Relaxed structures from a DFT study of SiCl4 adsorbed on GaN(0001), with NH2 on three in four of the top Ga atoms and NH3 on the rest

They can include metastable forms and reference structures, such as a clean host or a free molecule. Learned potentials proposed many of the starting structures, and made any amorphous part.

A slab (Cl4Ga48H36N60Si), relaxed in r2SCAN+rVV10 with the first 57 atoms held:
149
Lattice="11.0056 0 0 -5.5028 9.5311 0 0 0 33" pbc="T T F"
H 1.828 0.011 5
H -0.904 1.588 5
H 1.828 3.165 5
H 7.331 3.188 5
H 4.598 4.766 5
H 7.33 6.342 5
H 1.827 6.365 5
H -0.904 7.942 5
H 1.828 9.52 5
N 7.339 0.003 6.02
N 4.586 1.588 5.954
N 10.085 1.588 6.02
N 1.836 3.18 6.02
N 7.339 3.174 6.02
N -0.917 4.766 5.954
N 4.582 4.766 6.02
N -3.667 6.357 6.02
N 1.836 6.351 6.02
N -0.921 7.942 6.02
N 4.586 7.943 5.954
N -3.667 9.528 6.02
Ga 3.708 0.068 6.603
Ga 0.917 1.588 6.64
Ga 6.341 1.589 6.604
Ga 3.708 3.109 6.603
Ga -1.795 3.245 6.604
Ga 0.839 4.766 6.603
Ga 6.42 4.766 6.64
Ga -1.795 6.286 6.603
Ga 3.708 6.422 6.603
Ga 0.917 7.943 6.64
Ga 6.342 7.943 6.603
Ga 3.708 9.463 6.604
N 3.668 0 8.56
N 9.171 0 8.56
N 0.917 1.589 8.56
N 6.42 1.589 8.56
N -1.834 3.177 8.56
N 3.668 3.177 8.56
N 0.917 4.766 8.56
N 6.42 4.766 8.56
N -1.834 6.354 8.56
N 3.668 6.354 8.56
N -4.586 7.943 8.56
N 0.917 7.943 8.56
Ga 1.834 0 9.198
Ga 7.337 0 9.198
Ga -0.917 1.589 9.198
Ga 4.586 1.589 9.198
Ga 1.834 3.177 9.198
Ga 7.337 3.177 9.198
Ga -0.917 4.766 9.198
Ga 4.586 4.766 9.198
Ga -3.668 6.354 9.198
Ga 1.834 6.354 9.198
Ga -0.917 7.943 9.198
Ga 4.586 7.943 9.198
N 1.835 0.006 11.138
N -0.911 1.587 11.142
N 4.584 1.59 11.148
N 1.83 3.176 11.138
N 7.337 3.179 11.141
N -0.917 4.763 11.145
N 4.589 4.765 11.136
N 1.832 6.357 11.138
N 7.334 6.352 11.134
N -0.912 7.943 11.138
N 4.587 7.944 11.144
N 1.831 9.528 11.151
Ga 9.177 0.003 11.782
Ga 0.92 1.59 11.807
Ga 6.418 1.596 11.781
Ga 3.661 3.184 11.786
Ga 9.172 3.17 11.788
Ga 0.922 4.767 11.788
Ga 6.419 4.768 11.798
Ga 3.668 6.35 11.783
Ga -1.838 6.357 11.778
Ga -4.577 7.945 11.78
Ga 0.914 7.934 11.8
Ga -1.836 9.525 11.787
N 9.171 0 13.743
N 0.919 1.59 13.743
N 6.42 1.596 13.745
N 3.656 3.185 13.727
N 9.174 3.164 13.733
N 0.922 4.773 13.731
N 6.423 4.766 13.729
N 3.666 6.349 13.718
N -1.837 6.361 13.711
N -4.576 7.947 13.716
N -1.831 9.521 13.729
N 0.917 7.934 13.754
Ga 4.569 1.592 14.305
Ga -0.922 4.772 14.29
Ga 4.597 7.927 14.301
Ga 1.829 9.529 14.296
Ga 1.837 0.003 14.403
Ga -0.903 1.584 14.422
Ga 1.821 3.18 14.41
Ga 7.35 3.2 14.402
Ga 4.594 4.763 14.395
Ga 1.842 6.344 14.422
Ga 7.335 6.355 14.39
Ga -0.923 7.935 14.414
N 1.921 0.097 16.31
N -0.807 1.422 16.311
N 4.444 1.648 16.293
N 1.646 3.244 16.314
N 7.352 3.32 16.315
N 4.618 4.651 16.301
N -0.968 4.783 16.279
N 2.007 6.306 16.315
N 7.241 6.394 16.297
N -0.987 7.791 16.316
N 4.682 7.881 16.287
H 5.563 7.392 16.543
Cl 7.327 0.01 16.603
H 1.019 0.475 16.611
H 3.56 1.168 16.556
H 4.428 2.642 16.582
H 6.377 3.494 16.565
H -1.829 4.311 16.587
H -0.132 4.274 16.607
H 3.779 5.131 16.636
H 7.322 5.43 16.621
H -0.969 5.769 16.59
H 4.692 8.845 16.639
H 5.228 1.178 16.742
H -0.29 2.184 16.736
H 1.752 2.31 16.702
H 7.559 2.406 16.708
H 2.398 3.771 16.745
H 5.371 5.238 16.653
H -2.918 6.832 16.658
H 3.88 7.366 16.66
H -0.083 8.014 16.716
H -1.615 8.484 16.712
H -3.565 8.701 16.725
H 9.299 1.369 16.77
H 1.501 5.553 16.762
H 1.712 7.163 16.765
H 6.963 3.92 18.454
N 6.699 3.883 19.431
Cl 4.717 6.215 19.432
Cl 3.624 3.134 19.456
H 7.284 3.26 19.965
Si 5.197 4.325 20.025
Cl 5.297 4.235 22.053
